Relaxed structures from a DFT study of the reaction AsH3(g) → AsH2* + H* (dissociative adsorption; AsH2 goes to the Si atom and H to the Sb atom) at the two atoms of one dimer (bare Si and bare Sb) on clean Si(001)-2×1

They can include metastable forms and reference structures, such as a clean host or a free molecule. Learned potentials proposed many of the starting structures, and made any amorphous part.

A slab (AsH35SbSi111, net moment 1 μB), relaxed in r2SCAN+rVV10 with the first 64 atoms held:
148
Lattice="15.3748 0 0 0 15.3748 0 0 0 25" pbc="T T F"
H 1.922 0.789 6
H 5.766 0.789 6
H 9.609 0.789 6
H 13.453 0.789 6
H 1.922 3.055 6
H 5.766 3.055 6
H 9.609 3.055 6
H 13.453 3.055 6
H 1.922 4.633 6
H 5.766 4.633 6
H 9.609 4.633 6
H 13.453 4.633 6
H 1.922 6.899 6
H 5.766 6.899 6
H 9.609 6.899 6
H 13.453 6.899 6
H 1.922 8.476 6
H 5.766 8.476 6
H 9.609 8.476 6
H 13.453 8.476 6
H 1.922 10.742 6
H 5.766 10.742 6
H 9.609 10.742 6
H 13.453 10.742 6
H 1.922 12.32 6
H 5.766 12.32 6
H 9.609 12.32 6
H 13.453 12.32 6
H 1.922 14.586 6
H 5.766 14.586 6
H 9.609 14.586 6
H 13.453 14.586 6
Si 1.922 1.922 6.968
Si 5.766 1.922 6.968
Si 9.609 1.922 6.968
Si 13.453 1.922 6.968
Si 1.922 5.766 6.968
Si 5.766 5.766 6.968
Si 9.609 5.766 6.968
Si 13.453 5.766 6.968
Si 1.922 9.609 6.968
Si 5.766 9.609 6.968
Si 9.609 9.609 6.968
Si 13.453 9.609 6.968
Si 1.922 13.453 6.968
Si 5.766 13.453 6.968
Si 9.609 13.453 6.968
Si 13.453 13.453 6.968
Si 0 1.922 8.327
Si 3.844 1.922 8.327
Si 7.687 1.922 8.327
Si 11.531 1.922 8.327
Si 0 5.766 8.327
Si 3.844 5.766 8.327
Si 7.687 5.766 8.327
Si 11.531 5.766 8.327
Si 0 9.609 8.327
Si 3.844 9.609 8.327
Si 7.687 9.609 8.327
Si 11.531 9.609 8.327
Si 0 13.453 8.327
Si 3.844 13.453 8.327
Si 7.687 13.453 8.327
Si 11.531 13.453 8.327
Si 3.91 -0.001 9.684
Si 7.668 0.002 9.683
Si 11.59 -0.001 9.683
Si 15.359 0 9.686
Si 3.866 3.843 9.685
Si 7.635 3.844 9.69
Si 11.545 3.843 9.686
Si 15.315 3.841 9.678
Si 3.908 7.688 9.685
Si 7.658 7.687 9.68
Si 11.58 7.688 9.685
Si 15.356 7.688 9.686
Si 3.867 11.532 9.684
Si 7.631 11.53 9.686
Si 11.545 11.532 9.683
Si 15.315 11.532 9.676
Si 9.633 0.003 10.94
Si 1.894 3.842 10.937
Si 1.951 7.688 10.943
Si 9.617 7.697 10.939
Si 1.894 11.531 10.934
Si 1.955 15.373 10.943
Si 9.588 3.853 10.965
Si 9.585 11.528 10.953
Si 13.48 -0.001 11.138
Si 5.743 3.842 11.144
Si 13.428 3.832 11.131
Si 5.79 7.691 11.149
Si 13.473 7.686 11.134
Si 5.742 11.531 11.142
Si 13.43 11.537 11.125
Si 5.795 15.37 11.144
Si 1.924 1.922 12.267
Si 9.614 1.919 12.278
Si 1.922 5.763 12.267
Si 9.576 5.792 12.27
Si 1.923 9.615 12.266
Si 9.57 9.6 12.269
Si 1.923 13.447 12.267
Si 9.6 13.461 12.258
Si 13.469 5.754 12.531
Si 13.462 9.617 12.527
Si 13.446 13.451 12.543
Si 5.77 1.917 12.55
Si 13.451 1.917 12.551
Si 5.772 5.762 12.552
Si 5.784 9.617 12.556
Si 5.781 13.449 12.555
Si 11.423 5.768 13.737
Si 11.407 9.605 13.719
Si 3.741 1.816 13.802
Si 11.433 1.774 13.818
Si 0.106 2.028 13.801
Si 7.797 2.005 13.809
Si 0.107 5.649 13.803
Si 7.801 5.695 13.802
Si 3.741 5.87 13.799
Si 3.744 9.509 13.798
Si 0.103 9.718 13.795
Si 7.81 9.718 13.814
Si 0.1 13.344 13.794
Si 7.805 13.321 13.82
Si 3.743 13.555 13.801
Si 11.397 13.553 13.755
Si 2.854 3.843 14.538
Si 10.511 3.778 14.526
Si 0.984 7.684 14.528
Si 8.685 15.349 14.534
Si 0.99 15.372 14.529
Si 2.859 11.531 14.55
Si 10.627 11.566 14.754
Si 8.308 7.701 14.904
Si 8.303 3.844 15.224
Si 3.206 7.69 15.247
Si 0.628 3.837 15.267
Si 0.617 11.532 15.262
Si 8.28 11.524 15.328
Si 10.913 15.337 15.256
Si 3.211 15.372 15.253
Sb 10.907 7.687 15.43
H 13.39 11.589 16.653
As 11.888 11.608 16.826
H 11.698 12.822 17.682
H 11.687 10.512 17.828

A slab (AsH35SbSi111, net moment 1 μB), relaxed in r2SCAN+rVV10 with the first 64 atoms held:
148
Lattice="15.3748 0 0 0 15.3748 0 0 0 25" pbc="T T F"
H 1.922 0.789 6
H 5.766 0.789 6
H 9.609 0.789 6
H 13.453 0.789 6
H 1.922 3.055 6
H 5.766 3.055 6
H 9.609 3.055 6
H 13.453 3.055 6
H 1.922 4.633 6
H 5.766 4.633 6
H 9.609 4.633 6
H 13.453 4.633 6
H 1.922 6.899 6
H 5.766 6.899 6
H 9.609 6.899 6
H 13.453 6.899 6
H 1.922 8.476 6
H 5.766 8.476 6
H 9.609 8.476 6
H 13.453 8.476 6
H 1.922 10.742 6
H 5.766 10.742 6
H 9.609 10.742 6
H 13.453 10.742 6
H 1.922 12.32 6
H 5.766 12.32 6
H 9.609 12.32 6
H 13.453 12.32 6
H 1.922 14.586 6
H 5.766 14.586 6
H 9.609 14.586 6
H 13.453 14.586 6
Si 1.922 1.922 6.968
Si 5.766 1.922 6.968
Si 9.609 1.922 6.968
Si 13.453 1.922 6.968
Si 1.922 5.766 6.968
Si 5.766 5.766 6.968
Si 9.609 5.766 6.968
Si 13.453 5.766 6.968
Si 1.922 9.609 6.968
Si 5.766 9.609 6.968
Si 9.609 9.609 6.968
Si 13.453 9.609 6.968
Si 1.922 13.453 6.968
Si 5.766 13.453 6.968
Si 9.609 13.453 6.968
Si 13.453 13.453 6.968
Si 0 1.922 8.327
Si 3.844 1.922 8.327
Si 7.687 1.922 8.327
Si 11.531 1.922 8.327
Si 0 5.766 8.327
Si 3.844 5.766 8.327
Si 7.687 5.766 8.327
Si 11.531 5.766 8.327
Si 0 9.609 8.327
Si 3.844 9.609 8.327
Si 7.687 9.609 8.327
Si 11.531 9.609 8.327
Si 0 13.453 8.327
Si 3.844 13.453 8.327
Si 7.687 13.453 8.327
Si 11.531 13.453 8.327
Si 3.903 0 9.685
Si 7.675 0 9.692
Si 11.587 0 9.692
Si 15.359 0 9.688
Si 3.858 3.842 9.682
Si 7.634 3.844 9.686
Si 11.553 3.843 9.685
Si 15.322 3.842 9.683
Si 3.894 7.687 9.679
Si 7.652 7.687 9.67
Si 11.592 7.687 9.676
Si 15.358 7.687 9.682
Si 3.858 11.532 9.682
Si 7.634 11.531 9.687
Si 11.553 11.532 9.685
Si 15.321 11.533 9.682
Si 1.95 -0.001 10.95
Si 1.944 7.687 10.947
Si 9.622 7.688 10.909
Si 9.638 0 10.97
Si 1.897 3.841 10.951
Si 9.592 3.84 10.953
Si 1.897 11.533 10.951
Si 9.593 11.537 10.954
Si 5.793 -0.001 11.142
Si 13.48 -0.001 11.145
Si 5.737 3.832 11.132
Si 13.433 3.833 11.136
Si 5.781 7.686 11.129
Si 13.478 7.687 11.134
Si 5.737 11.542 11.131
Si 13.433 11.541 11.137
Si 9.597 5.786 12.234
Si 9.6 9.59 12.233
Si 1.922 1.92 12.276
Si 9.603 1.929 12.298
Si 1.922 5.766 12.269
Si 1.923 9.608 12.268
Si 9.604 13.448 12.3
Si 1.921 13.454 12.276
Si 5.75 5.758 12.524
Si 13.483 5.762 12.532
Si 5.75 9.616 12.523
Si 13.484 9.612 12.532
Si 5.76 1.919 12.552
Si 13.458 1.919 12.556
Si 5.759 13.455 12.552
Si 13.458 13.454 12.558
Si 7.799 5.637 13.732
Si 11.424 5.765 13.721
Si 11.425 9.611 13.722
Si 7.801 9.737 13.728
Si 3.736 1.812 13.805
Si 11.434 1.798 13.818
Si 0.11 2.024 13.806
Si 7.778 2.023 13.817
Si 0.119 5.657 13.811
Si 3.737 5.864 13.794
Si 3.738 9.512 13.793
Si 0.119 9.717 13.812
Si 0.109 13.348 13.808
Si 7.778 13.352 13.817
Si 3.736 13.562 13.805
Si 11.434 13.576 13.819
Si 0.987 -0.002 14.54
Si 2.862 3.838 14.534
Si 10.517 3.791 14.54
Si 0.988 7.686 14.544
Si 2.861 11.537 14.534
Si 10.519 11.583 14.545
Si 8.654 0 14.562
Si 8.355 7.688 14.725
Si 3.226 7.688 15.249
Si 3.212 0 15.265
Si 10.883 0.001 15.265
Si 0.639 3.838 15.264
Si 8.289 3.864 15.254
Si 0.639 11.533 15.267
Si 8.289 11.508 15.252
Sb 10.909 7.688 15.429
As 7.149 7.702 16.852
H 6.137 8.793 16.998
H 6.315 6.487 17.113
H 7.903 7.82 18.143

A slab (AsH35SbSi111, net moment 1 μB), relaxed in r2SCAN+rVV10 with the first 64 atoms held:
148
Lattice="15.3748 0 0 0 15.3748 0 0 0 25" pbc="T T F"
H 1.922 0.789 6
H 5.766 0.789 6
H 9.609 0.789 6
H 13.453 0.789 6
H 1.922 3.055 6
H 5.766 3.055 6
H 9.609 3.055 6
H 13.453 3.055 6
H 1.922 4.633 6
H 5.766 4.633 6
H 9.609 4.633 6
H 13.453 4.633 6
H 1.922 6.899 6
H 5.766 6.899 6
H 9.609 6.899 6
H 13.453 6.899 6
H 1.922 8.476 6
H 5.766 8.476 6
H 9.609 8.476 6
H 13.453 8.476 6
H 1.922 10.742 6
H 5.766 10.742 6
H 9.609 10.742 6
H 13.453 10.742 6
H 1.922 12.32 6
H 5.766 12.32 6
H 9.609 12.32 6
H 13.453 12.32 6
H 1.922 14.586 6
H 5.766 14.586 6
H 9.609 14.586 6
H 13.453 14.586 6
Si 1.922 1.922 6.968
Si 5.766 1.922 6.968
Si 9.609 1.922 6.968
Si 13.453 1.922 6.968
Si 1.922 5.766 6.968
Si 5.766 5.766 6.968
Si 9.609 5.766 6.968
Si 13.453 5.766 6.968
Si 1.922 9.609 6.968
Si 5.766 9.609 6.968
Si 9.609 9.609 6.968
Si 13.453 9.609 6.968
Si 1.922 13.453 6.968
Si 5.766 13.453 6.968
Si 9.609 13.453 6.968
Si 13.453 13.453 6.968
Si 0 1.922 8.327
Si 3.844 1.922 8.327
Si 7.687 1.922 8.327
Si 11.531 1.922 8.327
Si 0 5.766 8.327
Si 3.844 5.766 8.327
Si 7.687 5.766 8.327
Si 11.531 5.766 8.327
Si 0 9.609 8.327
Si 3.844 9.609 8.327
Si 7.687 9.609 8.327
Si 11.531 9.609 8.327
Si 0 13.453 8.327
Si 3.844 13.453 8.327
Si 7.687 13.453 8.327
Si 11.531 13.453 8.327
Si 3.9 0.002 9.681
Si 7.665 0.001 9.688
Si 15.342 -0.001 9.694
Si 3.873 3.843 9.688
Si 7.643 3.843 9.692
Si 11.55 3.845 9.683
Si 15.328 3.841 9.671
Si 3.898 7.686 9.677
Si 7.657 7.688 9.677
Si 11.579 7.688 9.684
Si 15.348 7.689 9.69
Si 3.865 11.532 9.682
Si 7.641 11.53 9.683
Si 11.56 11.529 9.678
Si 15.327 11.533 9.67
Si 11.563 15.373 9.702
Si 1.945 0.003 10.94
Si 1.9 3.84 10.938
Si 1.946 7.685 10.941
Si 9.616 7.668 10.937
Si 1.898 11.534 10.939
Si 9.601 11.531 10.945
Si 9.605 0.012 10.984
Si 9.599 3.832 10.965
Si 5.784 0.017 11.137
Si 5.75 3.838 11.147
Si 13.446 3.83 11.113
Si 5.781 7.674 11.13
Si 13.462 7.691 11.147
Si 5.748 11.538 11.13
Si 13.45 11.546 11.118
Si 13.459 0.001 11.158
Si 9.622 9.592 12.243
Si 1.926 1.923 12.272
Si 9.594 1.929 12.323
Si 1.928 5.762 12.265
Si 9.572 5.765 12.266
Si 1.923 9.61 12.262
Si 9.637 13.442 12.285
Si 1.918 13.455 12.267
Si 13.486 5.744 12.519
Si 5.744 9.61 12.516
Si 13.478 9.634 12.531
Si 5.743 13.461 12.53
Si 5.79 1.925 12.571
Si 13.457 1.935 12.554
Si 5.783 5.762 12.552
Si 13.45 13.442 12.558
Si 11.43 5.581 13.685
Si 7.782 9.591 13.743
Si 11.427 9.836 13.722
Si 3.748 1.817 13.8
Si 11.434 1.942 13.806
Si 0.109 2.037 13.803
Si 7.806 2.073 13.844
Si 0.116 5.645 13.805
Si 7.809 5.642 13.809
Si 3.748 5.866 13.793
Si 3.736 9.504 13.798
Si 0.114 9.727 13.806
Si 0.106 13.345 13.802
Si 11.422 13.378 13.809
Si 7.762 13.504 13.786
Si 3.731 13.571 13.803
Si 0.985 0.004 14.534
Si 2.861 3.841 14.541
Si 0.986 7.685 14.527
Si 2.86 11.537 14.534
Si 8.751 11.556 14.553
Si 8.509 0.065 14.829
Si 10.814 15.354 14.887
Si 10.622 3.805 14.957
Si 8.245 7.644 14.975
Sb 10.876 7.688 15.051
Si 3.211 7.682 15.246
Si 3.208 0.009 15.261
Si 0.635 3.84 15.275
Si 8.239 3.871 15.341
Si 0.638 11.537 15.268
Si 10.972 11.558 15.269
H 7.798 7.711 16.396
H 13.225 7.522 16.94
As 11.813 7.584 17.506
H 11.859 9.107 17.535

A slab (AsH35SbSi111, net moment 1 μB), relaxed in r2SCAN+rVV10 with the first 64 atoms held:
148
Lattice="15.3748 0 0 0 15.3748 0 0 0 25" pbc="T T F"
H 1.922 0.789 6
H 5.766 0.789 6
H 9.609 0.789 6
H 13.453 0.789 6
H 1.922 3.055 6
H 5.766 3.055 6
H 9.609 3.055 6
H 13.453 3.055 6
H 1.922 4.633 6
H 5.766 4.633 6
H 9.609 4.633 6
H 13.453 4.633 6
H 1.922 6.899 6
H 5.766 6.899 6
H 9.609 6.899 6
H 13.453 6.899 6
H 1.922 8.476 6
H 5.766 8.476 6
H 9.609 8.476 6
H 13.453 8.476 6
H 1.922 10.742 6
H 5.766 10.742 6
H 9.609 10.742 6
H 13.453 10.742 6
H 1.922 12.32 6
H 5.766 12.32 6
H 9.609 12.32 6
H 13.453 12.32 6
H 1.922 14.586 6
H 5.766 14.586 6
H 9.609 14.586 6
H 13.453 14.586 6
Si 1.922 1.922 6.968
Si 5.766 1.922 6.968
Si 9.609 1.922 6.968
Si 13.453 1.922 6.968
Si 1.922 5.766 6.968
Si 5.766 5.766 6.968
Si 9.609 5.766 6.968
Si 13.453 5.766 6.968
Si 1.922 9.609 6.968
Si 5.766 9.609 6.968
Si 9.609 9.609 6.968
Si 13.453 9.609 6.968
Si 1.922 13.453 6.968
Si 5.766 13.453 6.968
Si 9.609 13.453 6.968
Si 13.453 13.453 6.968
Si 0 1.922 8.327
Si 3.844 1.922 8.327
Si 7.687 1.922 8.327
Si 11.531 1.922 8.327
Si 0 5.766 8.327
Si 3.844 5.766 8.327
Si 7.687 5.766 8.327
Si 11.531 5.766 8.327
Si 0 9.609 8.327
Si 3.844 9.609 8.327
Si 7.687 9.609 8.327
Si 11.531 9.609 8.327
Si 0 13.453 8.327
Si 3.844 13.453 8.327
Si 7.687 13.453 8.327
Si 11.531 13.453 8.327
Si 3.906 0 9.682
Si 7.675 0 9.688
Si 11.587 0 9.691
Si 15.357 0 9.69
Si 3.863 3.842 9.682
Si 7.634 3.844 9.687
Si 11.547 3.844 9.687
Si 15.323 3.84 9.676
Si 3.9 7.687 9.68
Si 7.652 7.687 9.672
Si 11.583 7.687 9.679
Si 15.36 7.687 9.683
Si 3.865 11.532 9.683
Si 7.637 11.531 9.689
Si 11.545 11.531 9.688
Si 15.323 11.535 9.676
Si 1.953 0.001 10.947
Si 1.897 3.84 10.942
Si 1.949 7.687 10.946
Si 9.617 7.689 10.921
Si 1.898 11.534 10.941
Si 9.587 3.842 10.962
Si 9.589 11.533 10.967
Si 9.635 15.373 10.963
Si 13.479 0 11.149
Si 5.74 3.837 11.137
Si 13.436 3.822 11.125
Si 5.784 7.688 11.139
Si 13.474 7.686 11.13
Si 5.742 11.537 11.139
Si 13.436 11.554 11.124
Si 5.794 15.372 11.139
Si 9.564 5.787 12.247
Si 1.925 1.923 12.274
Si 9.604 1.922 12.294
Si 1.928 5.762 12.266
Si 1.929 9.612 12.265
Si 9.57 9.587 12.253
Si 1.924 13.452 12.272
Si 9.609 13.454 12.3
Si 5.766 1.917 12.547
Si 13.508 5.749 12.514
Si 5.765 5.758 12.537
Si 5.769 9.615 12.541
Si 13.509 9.625 12.51
Si 13.455 1.92 12.563
Si 5.768 13.456 12.552
Si 13.453 13.454 12.562
Si 11.442 5.646 13.668
Si 11.449 9.736 13.669
Si 3.743 1.814 13.805
Si 11.427 1.786 13.818
Si 0.112 2.029 13.808
Si 7.783 2.015 13.814
Si 0.127 5.644 13.812
Si 7.795 5.676 13.786
Si 3.743 5.865 13.796
Si 3.743 9.512 13.795
Si 0.126 9.728 13.81
Si 7.799 9.697 13.791
Si 0.11 13.347 13.805
Si 7.787 13.351 13.819
Si 3.742 13.561 13.803
Si 11.427 13.583 13.819
Si 0.997 -0.001 14.534
Si 2.865 3.839 14.542
Si 0.992 7.687 14.528
Si 2.859 11.537 14.539
Si 10.477 3.747 14.571
Si 10.507 11.62 14.613
Si 8.658 15.371 14.56
Si 8.147 7.685 14.958
Sb 10.789 7.687 15.103
Si 3.215 7.689 15.242
Si 3.219 -0.001 15.261
Si 10.886 -0.001 15.272
Si 0.64 3.834 15.278
Si 8.251 3.853 15.261
Si 0.634 11.539 15.274
Si 8.266 11.515 15.269
H 7.717 7.683 16.387
H 13.192 7.745 16.947
As 11.8 7.553 17.534
H 11.623 9.056 17.684

A slab (AsH35SbSi111, net moment 1 μB), relaxed in r2SCAN+rVV10 with the first 64 atoms held:
148
Lattice="15.3748 0 0 0 15.3748 0 0 0 25" pbc="T T F"
H 1.922 0.789 6
H 5.766 0.789 6
H 9.609 0.789 6
H 13.453 0.789 6
H 1.922 3.055 6
H 5.766 3.055 6
H 9.609 3.055 6
H 13.453 3.055 6
H 1.922 4.633 6
H 5.766 4.633 6
H 9.609 4.633 6
H 13.453 4.633 6
H 1.922 6.899 6
H 5.766 6.899 6
H 9.609 6.899 6
H 13.453 6.899 6
H 1.922 8.476 6
H 5.766 8.476 6
H 9.609 8.476 6
H 13.453 8.476 6
H 1.922 10.742 6
H 5.766 10.742 6
H 9.609 10.742 6
H 13.453 10.742 6
H 1.922 12.32 6
H 5.766 12.32 6
H 9.609 12.32 6
H 13.453 12.32 6
H 1.922 14.586 6
H 5.766 14.586 6
H 9.609 14.586 6
H 13.453 14.586 6
Si 1.922 1.922 6.968
Si 5.766 1.922 6.968
Si 9.609 1.922 6.968
Si 13.453 1.922 6.968
Si 1.922 5.766 6.968
Si 5.766 5.766 6.968
Si 9.609 5.766 6.968
Si 13.453 5.766 6.968
Si 1.922 9.609 6.968
Si 5.766 9.609 6.968
Si 9.609 9.609 6.968
Si 13.453 9.609 6.968
Si 1.922 13.453 6.968
Si 5.766 13.453 6.968
Si 9.609 13.453 6.968
Si 13.453 13.453 6.968
Si 0 1.922 8.327
Si 3.844 1.922 8.327
Si 7.687 1.922 8.327
Si 11.531 1.922 8.327
Si 0 5.766 8.327
Si 3.844 5.766 8.327
Si 7.687 5.766 8.327
Si 11.531 5.766 8.327
Si 0 9.609 8.327
Si 3.844 9.609 8.327
Si 7.687 9.609 8.327
Si 11.531 9.609 8.327
Si 0 13.453 8.327
Si 3.844 13.453 8.327
Si 7.687 13.453 8.327
Si 11.531 13.453 8.327
Si 3.91 0.001 9.684
Si 11.59 0.001 9.683
Si 15.359 0 9.686
Si 3.867 3.843 9.684
Si 7.631 3.845 9.686
Si 11.544 3.843 9.683
Si 15.316 3.842 9.676
Si 3.908 7.687 9.685
Si 7.658 7.687 9.68
Si 11.579 7.686 9.685
Si 15.357 7.687 9.686
Si 3.866 11.532 9.685
Si 7.635 11.531 9.69
Si 11.545 11.531 9.686
Si 15.315 11.534 9.678
Si 7.668 15.373 9.683
Si 1.955 0.002 10.942
Si 1.894 3.843 10.934
Si 1.952 7.687 10.943
Si 9.617 7.677 10.939
Si 1.894 11.532 10.937
Si 9.633 15.372 10.94
Si 9.585 3.847 10.953
Si 9.588 11.521 10.965
Si 5.795 0.005 11.145
Si 13.48 0.001 11.138
Si 5.742 3.843 11.142
Si 13.43 3.837 11.125
Si 5.79 7.684 11.149
Si 13.473 7.689 11.134
Si 5.743 11.533 11.144
Si 13.428 11.542 11.131
Si 1.923 1.927 12.267
Si 9.6 1.913 12.259
Si 1.923 5.76 12.266
Si 9.569 5.775 12.269
Si 1.922 9.612 12.267
Si 9.576 9.583 12.271
Si 1.924 13.452 12.267
Si 9.614 13.455 12.277
Si 13.446 1.924 12.542
Si 13.462 5.758 12.527
Si 13.468 9.62 12.53
Si 5.781 1.926 12.555
Si 5.784 5.757 12.557
Si 5.772 9.613 12.552
Si 5.771 13.457 12.551
Si 13.451 13.458 12.551
Si 11.407 5.77 13.718
Si 11.423 9.607 13.737
Si 3.743 1.822 13.801
Si 11.397 1.823 13.756
Si 0.099 2.029 13.794
Si 7.805 2.053 13.821
Si 0.103 5.655 13.796
Si 7.811 5.657 13.814
Si 3.744 5.868 13.799
Si 3.741 9.507 13.799
Si 0.106 9.724 13.803
Si 7.801 9.678 13.803
Si 0.106 13.345 13.8
Si 7.798 13.368 13.809
Si 3.741 13.561 13.802
Si 11.433 13.601 13.818
Si 0.989 0.001 14.529
Si 8.685 0.024 14.534
Si 0.984 7.689 14.528
Si 2.853 11.533 14.538
Si 10.511 11.597 14.526
Si 2.858 3.846 14.551
Si 10.628 3.81 14.754
Si 8.307 7.672 14.907
Si 3.206 7.688 15.247
Si 8.303 11.53 15.224
Si 3.21 0.005 15.252
Si 10.913 0.038 15.256
Si 0.616 3.842 15.262
Si 8.28 3.851 15.328
Si 0.627 11.535 15.266
Sb 10.907 7.688 15.43
H 13.396 3.8 16.644
As 11.895 3.769 16.823
H 11.717 2.548 17.672
H 11.69 4.857 17.834

A slab (AsH35SbSi111, net moment 1 μB), relaxed in r2SCAN+rVV10 with the first 64 atoms held:
148
Lattice="15.3748 0 0 0 15.3748 0 0 0 25" pbc="T T F"
H 1.922 0.789 6
H 5.766 0.789 6
H 9.609 0.789 6
H 13.453 0.789 6
H 1.922 3.055 6
H 5.766 3.055 6
H 9.609 3.055 6
H 13.453 3.055 6
H 1.922 4.633 6
H 5.766 4.633 6
H 9.609 4.633 6
H 13.453 4.633 6
H 1.922 6.899 6
H 5.766 6.899 6
H 9.609 6.899 6
H 13.453 6.899 6
H 1.922 8.476 6
H 5.766 8.476 6
H 9.609 8.476 6
H 13.453 8.476 6
H 1.922 10.742 6
H 5.766 10.742 6
H 9.609 10.742 6
H 13.453 10.742 6
H 1.922 12.32 6
H 5.766 12.32 6
H 9.609 12.32 6
H 13.453 12.32 6
H 1.922 14.586 6
H 5.766 14.586 6
H 9.609 14.586 6
H 13.453 14.586 6
Si 1.922 1.922 6.968
Si 5.766 1.922 6.968
Si 9.609 1.922 6.968
Si 13.453 1.922 6.968
Si 1.922 5.766 6.968
Si 5.766 5.766 6.968
Si 9.609 5.766 6.968
Si 13.453 5.766 6.968
Si 1.922 9.609 6.968
Si 5.766 9.609 6.968
Si 9.609 9.609 6.968
Si 13.453 9.609 6.968
Si 1.922 13.453 6.968
Si 5.766 13.453 6.968
Si 9.609 13.453 6.968
Si 13.453 13.453 6.968
Si 0 1.922 8.327
Si 3.844 1.922 8.327
Si 7.687 1.922 8.327
Si 11.531 1.922 8.327
Si 0 5.766 8.327
Si 3.844 5.766 8.327
Si 7.687 5.766 8.327
Si 11.531 5.766 8.327
Si 0 9.609 8.327
Si 3.844 9.609 8.327
Si 7.687 9.609 8.327
Si 11.531 9.609 8.327
Si 0 13.453 8.327
Si 3.844 13.453 8.327
Si 7.687 13.453 8.327
Si 11.531 13.453 8.327
Si 3.909 0 9.681
Si 7.672 0 9.687
Si 11.596 0 9.681
Si 15.361 0 9.687
Si 3.862 3.842 9.686
Si 7.635 3.842 9.685
Si 11.547 3.842 9.686
Si 15.324 3.843 9.687
Si 3.894 7.687 9.682
Si 7.655 7.687 9.676
Si 11.588 7.687 9.676
Si 15.347 7.687 9.68
Si 3.862 11.533 9.686
Si 7.635 11.533 9.685
Si 11.548 11.533 9.686
Si 15.324 11.532 9.687
Si 1.957 0 10.941
Si 9.643 0 10.941
Si 1.935 7.687 10.938
Si 9.625 7.688 10.918
Si 1.902 3.847 10.96
Si 9.587 3.849 10.958
Si 1.902 11.527 10.959
Si 9.587 11.525 10.958
Si 5.792 0 11.144
Si 13.48 0 11.14
Si 5.743 3.837 11.134
Si 13.429 3.835 11.134
Si 5.779 7.688 11.138
Si 13.469 7.688 11.136
Si 5.743 11.538 11.134
Si 13.428 11.54 11.133
Si 1.924 1.917 12.276
Si 9.609 1.918 12.277
Si 1.891 5.779 12.272
Si 9.575 5.789 12.255
Si 1.891 9.596 12.272
Si 9.575 9.586 12.256
Si 1.924 13.457 12.275
Si 9.609 13.456 12.276
Si 5.78 5.756 12.534
Si 13.463 5.756 12.533
Si 5.78 9.619 12.534
Si 13.463 9.619 12.532
Si 5.76 1.92 12.553
Si 13.447 1.917 12.552
Si 5.76 13.455 12.554
Si 13.447 13.458 12.553
Si 11.413 5.788 13.735
Si 11.413 9.589 13.735
Si 3.737 1.802 13.819
Si 11.425 1.79 13.819
Si 0.101 2.015 13.803
Si 7.787 2.019 13.809
Si 0.102 5.695 13.796
Si 7.809 5.709 13.783
Si 3.742 5.803 13.761
Si 3.742 9.573 13.762
Si 0.102 9.679 13.796
Si 7.809 9.665 13.784
Si 0.101 13.359 13.802
Si 7.787 13.355 13.808
Si 3.736 13.573 13.818
Si 11.424 13.586 13.819
Si 0.997 0 14.544
Si 2.81 3.811 14.531
Si 10.5 3.796 14.522
Si 2.809 11.565 14.531
Si 10.499 11.58 14.522
Si 8.678 0 14.555
Si 0.663 7.687 14.895
Si 3.044 7.688 15.004
Si 8.255 7.687 14.986
Si 0.598 3.849 15.225
Si 8.289 3.862 15.22
Si 0.597 11.525 15.226
Si 8.289 11.513 15.221
Si 3.22 0 15.286
Si 10.904 0.001 15.294
Sb 10.89 7.688 15.451
H 3.586 7.688 16.389
As 7.036 7.684 17.03
H 7.886 6.582 17.637
H 7.888 8.78 17.645
